Relaxed structures: SrCaZnAs2

Biaxial strain was applied to SrCaZnAs2 in the (100) plane. Positive strain is tensile. Indices refer to the conventional cell of the ordered crystal (Cmc21). The atoms and the rest of the lattice relaxed, so that the only stress is the imposed one.

SrCaZnAs2 (Cmc21), -0.8% biaxial strain in the (100) plane, relaxed in HSE06:
{"group": "Cmc2_1", "cell": {"a": 4.303, "b": 16.533, "c": 7.031}, "sites": [["As", "4a", 0, 0.1644, 0.4385], ["As", "4a", 0, 0.4397, 0.4768], ["Ca", "4a", 0, 0.025, 0.688], ["Sr", "4a", 0, 0.2025, 0.999], ["Zn", "4a", 0, 0.4078, 0.846]]}

SrCaZnAs2 (Cmc21), -0.8% biaxial strain in the (100) plane, relaxed in PBEsol:
{"group": "Cmc2_1", "cell": {"a": 4.263, "b": 16.31, "c": 6.907}, "sites": [["As", "4a", 0, 0.1644, 0.4401], ["As", "4a", 0, 0.4391, 0.4758], ["Ca", "4a", 0, 0.024, 0.6885], ["Sr", "4a", 0, 0.203, 0.9969], ["Zn", "4a", 0, 0.4082, 0.8472]]}

SrCaZnAs2 (Cmc21), -0.8% biaxial strain in the (100) plane, relaxed in r2SCAN:
{"group": "Cmc2_1", "cell": {"a": 4.291, "b": 16.49, "c": 7.006}, "sites": [["As", "4a", 0, 0.1638, 0.4385], ["As", "4a", 0, 0.4397, 0.4773], ["Ca", "4a", 0, 0.0247, 0.6887], ["Sr", "4a", 0, 0.2028, 0.9979], ["Zn", "4a", 0, 0.4084, 0.846]]}

SrCaZnAs2 (Cmc21), +0.8% biaxial strain in the (100) plane, relaxed in HSE06:
{"group": "Cmc2_1", "cell": {"a": 4.267, "b": 16.8, "c": 7.145}, "sites": [["As", "4a", 0, 0.1643, 0.4367], ["As", "4a", 0, 0.4407, 0.4782], ["Ca", "4a", 0, 0.0269, 0.6868], ["Sr", "4a", 0, 0.2018, 0.0031], ["Zn", "4a", 0, 0.4076, 0.8437]]}

SrCaZnAs2 (Cmc21), +0.8% biaxial strain in the (100) plane, relaxed in PBEsol:
{"group": "Cmc2_1", "cell": {"a": 4.224, "b": 16.573, "c": 7.019}, "sites": [["As", "4a", 0, 0.1643, 0.4381], ["As", "4a", 0, 0.4401, 0.4773], ["Ca", "4a", 0, 0.0259, 0.6873], ["Sr", "4a", 0, 0.2024, 0.001], ["Zn", "4a", 0, 0.4083, 0.8447]]}

SrCaZnAs2 (Cmc21), +0.8% biaxial strain in the (100) plane, relaxed in r2SCAN:
{"group": "Cmc2_1", "cell": {"a": 4.254, "b": 16.756, "c": 7.119}, "sites": [["As", "4a", 0, 0.1637, 0.0633], ["As", "4a", 0, 0.4406, 0.0214], ["Ca", "4a", 0, 0.0265, 0.8126], ["Sr", "4a", 0, 0.2022, 0.498], ["Zn", "4a", 0, 0.4082, 0.6563]]}

SrCaZnAs2 (Cmc21), +1.6% biaxial strain in the (100) plane, relaxed in HSE06:
{"group": "Cmc2_1", "cell": {"a": 4.25, "b": 16.933, "c": 7.201}, "sites": [["As", "4a", 0, 0.1643, 0.4359], ["As", "4a", 0, 0.4411, 0.4788], ["Ca", "4a", 0, 0.0277, 0.6862], ["Sr", "4a", 0, 0.2015, 0.005], ["Zn", "4a", 0, 0.4075, 0.8426]]}

SrCaZnAs2 (Cmc21), +1.6% biaxial strain in the (100) plane, relaxed in PBEsol:
{"group": "Cmc2_1", "cell": {"a": 4.206, "b": 16.704, "c": 7.075}, "sites": [["As", "4a", 0, 0.1642, 0.4372], ["As", "4a", 0, 0.4406, 0.4779], ["Ca", "4a", 0, 0.0268, 0.6868], ["Sr", "4a", 0, 0.202, 0.0029], ["Zn", "4a", 0, 0.4083, 0.8436]]}

SrCaZnAs2 (Cmc21), +1.6% biaxial strain in the (100) plane, relaxed in r2SCAN:
{"group": "Cmc2_1", "cell": {"a": 4.237, "b": 16.889, "c": 7.176}, "sites": [["As", "4a", 0, 0.1637, 0.4359], ["As", "4a", 0, 0.4411, 0.4792], ["Ca", "4a", 0, 0.0272, 0.6868], ["Sr", "4a", 0, 0.2018, 0.0039], ["Zn", "4a", 0, 0.408, 0.8426]]}

SrCaZnAs2 (Cmc21), +1.6% biaxial strain in the (100) plane, other dimensions held, relaxed in HSE06:
{"group": "Cmc2_1", "cell": {"a": 4.285, "b": 16.933, "c": 7.201}, "sites": [["As", "4a", 0, 0.164, 0.4357], ["As", "4a", 0, 0.441, 0.4788], ["Ca", "4a", 0, 0.0271, 0.6863], ["Sr", "4a", 0, 0.2017, 0.0046], ["Zn", "4a", 0, 0.4077, 0.8429]]}

SrCaZnAs2 (Cmc21), +1.6% biaxial strain in the (100) plane, other dimensions held, relaxed in PBEsol:
{"group": "Cmc2_1", "cell": {"a": 4.243, "b": 16.704, "c": 7.075}, "sites": [["As", "4a", 0, 0.1639, 0.4371], ["As", "4a", 0, 0.4404, 0.4779], ["Ca", "4a", 0, 0.0261, 0.687], ["Sr", "4a", 0, 0.2023, 0.0024], ["Zn", "4a", 0, 0.4084, 0.844]]}

SrCaZnAs2 (Cmc21), +1.6% biaxial strain in the (100) plane, other dimensions held, relaxed in r2SCAN:
{"group": "Cmc2_1", "cell": {"a": 4.272, "b": 16.889, "c": 7.176}, "sites": [["As", "4a", 0, 0.1633, 0.4358], ["As", "4a", 0, 0.441, 0.4791], ["Ca", "4a", 0, 0.0267, 0.687], ["Sr", "4a", 0, 0.202, 0.0035], ["Zn", "4a", 0, 0.4083, 0.843]]}
